Relaxed structures: Fm-3m Co2FeGa(110) on Pnma MoO3(100)

2 cells of Co2FeGa(110) on 3 of MoO3(100), with [1-10] along [001]; the film is strained by −2.2% and −2.4% in the plane and +2.5% along its normal. The learned potential PET-MAD placed the film on the substrate, for up to three pairs of terminations. DFT then relaxed up to 6 Å on each side of the interface, with the rest of the substrate held and the rest of the film rigid, and the same atoms of each slab alone.

The interface (24 Co, 12 Fe, 12 Ga, 18 Mo and 54 O atoms), relaxed in r2SCAN+rVV10:
120
Lattice="0 3.9015 0 -11.0606 0 0 0 0 46.08" pbc="T T F"
O -10.141 0.112 7.066
O -6.455 0.112 7.066
O -2.768 0.112 7.066
Mo -10.141 0.282 8.723
Mo -6.454 0.282 8.723
Mo -2.768 0.282 8.723
O -10.143 2.015 8.939
O -6.456 2.015 8.939
O -2.769 2.015 8.939
O -8.299 3.886 9.264
O -4.612 3.886 9.264
O -0.925 3.886 9.264
O -10.143 0.001 11.101
O -6.456 0.001 11.101
O -2.77 0.001 11.101
O -8.3 1.88 11.4
O -4.614 1.88 11.4
O -0.927 1.88 11.4
Mo -8.297 3.609 11.628
Mo -4.61 3.609 11.628
Mo -0.923 3.609 11.628
O -8.296 3.767 13.293
O -4.609 3.767 13.293
O -0.922 3.767 13.293
O -10.139 1.817 13.888
O -6.452 1.817 13.888
O -2.765 1.817 13.888
Mo -10.139 1.651 15.554
Mo -6.452 1.651 15.554
Mo -2.765 1.651 15.554
O -10.139 3.819 15.776
O -6.452 3.819 15.776
O -2.765 3.819 15.776
O -8.296 1.95 16.084
O -4.609 1.95 16.084
O -0.922 1.95 16.084
O -10.139 1.951 17.905
O -6.452 1.951 17.905
O -2.765 1.951 17.905
O -8.296 0.082 18.213
O -4.609 0.082 18.213
O -0.922 0.082 18.213
Mo -8.296 2.25 18.435
Mo -4.609 2.25 18.435
Mo -0.922 2.25 18.435
O -8.296 2.085 20.101
O -4.609 2.085 20.101
O -0.922 2.085 20.101
O -10.139 0.134 20.696
O -6.452 0.134 20.696
O -2.765 0.134 20.696
Mo -10.163 0.256 22.359
Mo -6.43 0.26 22.359
Mo -2.766 0.285 22.356
O -10.21 2.045 22.561
O -6.38 2.045 22.561
O -2.766 2.05 22.592
O -8.295 0.083 22.883
O -4.531 0.059 23.096
O -1.003 0.06 23.095
O -10.073 0.045 24.605
O -6.517 0.045 24.605
O -8.295 1.95 25.137
Mo -8.295 3.714 25.096
O -4.668 1.966 25.244
O -0.865 1.966 25.244
Mo -4.644 3.812 25.23
Mo -0.886 3.813 25.229
O -2.765 0.014 25.289
O -8.296 0 26.934
O -5.331 3.899 27.054
O -0.2 3.899 27.054
Ga -2.765 1.493 28.343
Co -9.707 3.394 28.322
Co -6.884 3.394 28.322
Ga -8.296 1.494 28.413
Fe -5.482 1.481 28.379
Fe -0.049 1.481 28.379
Co -4.079 3.427 28.447
Co -1.452 3.427 28.447
Co -9.696 1.507 30.362
Co -6.895 1.507 30.362
Co -4.142 1.502 30.41
Co -1.389 1.502 30.41
Fe -8.296 3.459 30.444
Ga -5.524 3.449 30.457
Ga -0.007 3.449 30.457
Fe -2.765 3.452 30.482
Ga -8.296 1.499 32.439
Co -9.674 3.448 32.442
Co -6.917 3.448 32.442
Fe -11.059 1.499 32.462
Fe -5.533 1.499 32.462
Ga -2.765 1.499 32.467
Co -4.151 3.45 32.461
Co -1.38 3.45 32.461
Co -9.678 1.494 34.483
Co -6.913 1.494 34.483
Co -4.148 1.494 34.483
Co -1.383 1.494 34.483
Fe -8.296 3.445 34.483
Ga -5.531 3.445 34.483
Fe -2.765 3.445 34.483
Ga 0 3.445 34.483
Ga -8.296 1.494 36.532
Fe -5.531 1.494 36.532
Ga -2.765 1.494 36.532
Fe 0 1.494 36.532
Co -9.678 3.445 36.532
Co -6.913 3.445 36.532
Co -4.148 3.445 36.532
Co -1.383 3.445 36.532
Co -9.678 1.494 38.581
Co -6.913 1.494 38.581
Co -4.148 1.494 38.581
Co -1.383 1.494 38.581
Fe -8.296 3.445 38.581
Ga -5.531 3.445 38.581
Fe -2.765 3.445 38.581
Ga 0 3.445 38.581

The strained slab of Fm-3m Co2FeGa(110) alone (24 Co, 12 Fe and 12 Ga atoms), relaxed in r2SCAN+rVV10:
48
Lattice="0 3.9015 0 -11.0606 0 0 0 0 24" pbc="T T F"
Ga -8.298 3.897 6.802
Ga -2.767 3.897 6.802
Co -9.671 1.946 6.986
Co -6.924 1.946 6.987
Co -4.141 1.946 6.986
Co -1.394 1.946 6.987
Fe -5.532 3.897 7.004
Fe -0.002 3.897 7.004
Co -9.67 3.897 8.948
Co -6.926 3.897 8.948
Co -4.139 3.897 8.948
Co -1.395 3.897 8.948
Fe -8.298 1.946 8.981
Ga -5.532 1.946 9.006
Fe -2.767 1.946 8.981
Ga -0.002 1.946 9.006
Co -9.677 1.946 11.005
Co -6.918 1.946 11.005
Co -4.146 1.946 11.005
Co -1.388 1.946 11.005
Ga -8.298 3.897 10.997
Fe -5.532 3.897 10.997
Ga -2.767 3.897 10.997
Fe -0.002 3.897 10.997
Fe -8.298 1.946 13.024
Ga -5.532 1.946 13.024
Fe -2.767 1.946 13.024
Ga -0.002 1.946 13.024
Co -9.68 3.897 13.024
Co -6.915 3.897 13.024
Co -4.15 3.897 13.024
Co -1.385 3.897 13.024
Co -9.68 1.946 15.073
Co -6.915 1.946 15.073
Co -4.15 1.946 15.073
Co -1.385 1.946 15.073
Ga -8.298 3.897 15.073
Fe -5.532 3.897 15.073
Ga -2.767 3.897 15.073
Fe -0.002 3.897 15.073
Fe -8.298 1.946 17.122
Ga -5.532 1.946 17.122
Fe -2.767 1.946 17.122
Ga -0.002 1.946 17.122
Co -9.68 3.897 17.122
Co -6.915 3.897 17.122
Co -4.15 3.897 17.122
Co -1.385 3.897 17.122
